Relaxed structures from a DFT study of the gas-phase ligand exchange TiCl4 + AlH3 → TiHCl3 + AlH2Cl

They can include metastable forms and fragments. Learned potentials proposed many of the starting structures.

The products' complex (1 Al, 4 Cl, 3 H and 1 Ti atoms, singlet), relaxed in ωB97X-D3(BJ):
9
pbc="F F F"
Ti 0.875 -0.466 0.757
Cl 2.459 -1.852 0.258
Cl 0.975 0.498 2.687
Cl 1.118 1.313 -0.857
Cl -2.278 1.945 -0.134
Al -0.99 0.662 -1.173
H -1.247 0.134 -2.622
H -0.69 -0.63 -0.093
H -0.222 -1.605 1.176

An intermediate (1 Al, 4 Cl, 3 H and 1 Ti atoms, singlet), relaxed in ωB97X-D3(BJ):
9
pbc="F F F"
Ti 0.263 -0.172 1.209
Cl 0.513 1.09 2.981
Cl -1.335 -1.504 1.769
Cl 2.157 -1.184 1.047
Cl -0.164 1.802 -0.039
Al -0.374 0.265 -1.703
H 0.865 0.388 -2.668
H -1.893 0.15 -2.103
H -0.032 -0.836 -0.494
